Relaxed surfaces of AcOH (P4/nmm)

Miller indices refer to the conventional cell with roughly a = 4.1 Å, c = 6.2 Å. A slab's termination, or an adsorbate's site, needn't be the most stable one. Unless it was free, the lattice is the bulk crystal's, which may come from another functional.

A (001) slab (4 Ac, 4 H and 4 O atoms), relaxed in r2SCAN:
12
Lattice="4.1392 0 0 0 4.1392 0 0 0 26.8993" pbc="T T F"
H 3.104 3.104 7.98
Ac 1.035 1.035 8.982
O 3.104 1.035 10.287
O 1.035 3.104 10.287
Ac 3.104 3.104 11.583
H 1.035 1.035 12.658
H 3.104 3.104 14.241
Ac 1.035 1.035 15.316
O 3.104 1.035 16.612
O 1.035 3.104 16.612
Ac 3.104 3.104 17.917
H 1.035 1.035 18.92

A (101) slab (8 Ac, 8 H and 8 O atoms), relaxed in r2SCAN:
24
Lattice="4.1392 0 0 0 7.5713 0 0 0 28.7945" pbc="T T F"
H 3.104 0.18 8.437
O 3.104 4.807 8.364
Ac 1.035 5.878 9.026
Ac 3.104 2.622 9.4
O 1.035 3.644 10.043
H 1.035 0.249 10.761
H 3.104 5.502 11.483
O 3.104 2.495 11.78
Ac 1.035 3.592 12.557
Ac 3.104 0.258 12.805
O 1.035 1.373 13.543
H 1.035 5.75 14.069
H 3.104 3.387 14.726
O 3.104 0.192 15.251
Ac 1.035 1.307 15.989
Ac 3.104 5.545 16.238
O 1.035 6.642 17.015
H 1.035 3.634 17.311
H 3.104 1.316 18.033
O 3.104 5.492 18.751
Ac 1.035 6.514 19.395
Ac 3.104 3.258 19.768
H 1.035 1.385 20.357
O 1.035 4.329 20.431

A (102) slab (10 Ac, 10 H and 10 O atoms), relaxed in r2SCAN:
30
Lattice="4.1392 0 0 0 10.4271 0 0 0 27.125" pbc="T T F"
H 1.035 6.056 7.457
O 3.104 9.85 7.847
Ac 3.104 7.459 8.164
Ac 1.035 0.228 8.778
H 3.104 2.027 9.059
O 1.035 8.335 9.29
O 3.104 6.379 10.288
Ac 3.104 3.982 10.687
H 1.035 1.019 11.244
Ac 1.035 7.251 11.497
O 1.035 4.708 11.616
H 3.104 8.966 11.586
O 3.104 3.023 12.872
Ac 3.104 0.56 13.156
H 3.104 6.155 13.38
H 1.035 8.695 13.745
Ac 1.035 3.862 13.969
O 1.035 1.4 14.253
H 1.035 5.884 15.539
O 3.104 10.142 15.509
Ac 3.104 7.599 15.628
H 3.104 3.404 15.881
Ac 1.035 0.44 16.438
O 1.035 8.47 16.837
O 3.104 6.515 17.835
H 1.035 2.396 18.066
Ac 3.104 4.195 18.347
Ac 1.035 7.391 18.961
O 1.035 5 19.278
H 3.104 8.794 19.668

A (103) slab (12 Ac, 12 H and 12 O atoms), relaxed in r2SCAN:
36
Lattice="4.1392 0 0 0 13.9424 0 0 0 26.6266" pbc="T T F"
H 1.035 2.126 7.013
Ac 3.104 3.413 7.975
O 3.104 5.835 8.116
O 1.035 4.064 9.214
Ac 1.035 6.436 9.201
O 3.104 1.95 9.857
H 1.035 11.266 9.902
Ac 3.104 13.493 9.939
H 3.104 8.004 10.066
O 1.035 0.18 10.965
Ac 1.035 2.66 11.227
H 3.104 4.204 11.591
H 1.035 6.358 11.724
Ac 3.104 9.957 11.728
O 3.104 12.352 11.996
H 3.104 1.29 12.937
O 1.035 10.433 12.961
Ac 1.035 12.988 13.199
Ac 3.104 5.916 13.427
H 1.035 3.671 13.689
O 3.104 8.471 13.666
O 1.035 6.552 14.631
Ac 1.035 8.947 14.898
H 3.104 12.546 14.903
H 1.035 0.757 15.035
Ac 3.104 2.301 15.4
O 3.104 4.781 15.661
H 1.035 10.9 16.561
Ac 1.035 5.411 16.687
H 3.104 7.638 16.725
O 1.035 3.011 16.769
O 3.104 0.897 17.413
Ac 3.104 12.468 17.426
O 1.035 13.069 18.511
Ac 1.035 1.548 18.652
H 3.104 2.835 19.614
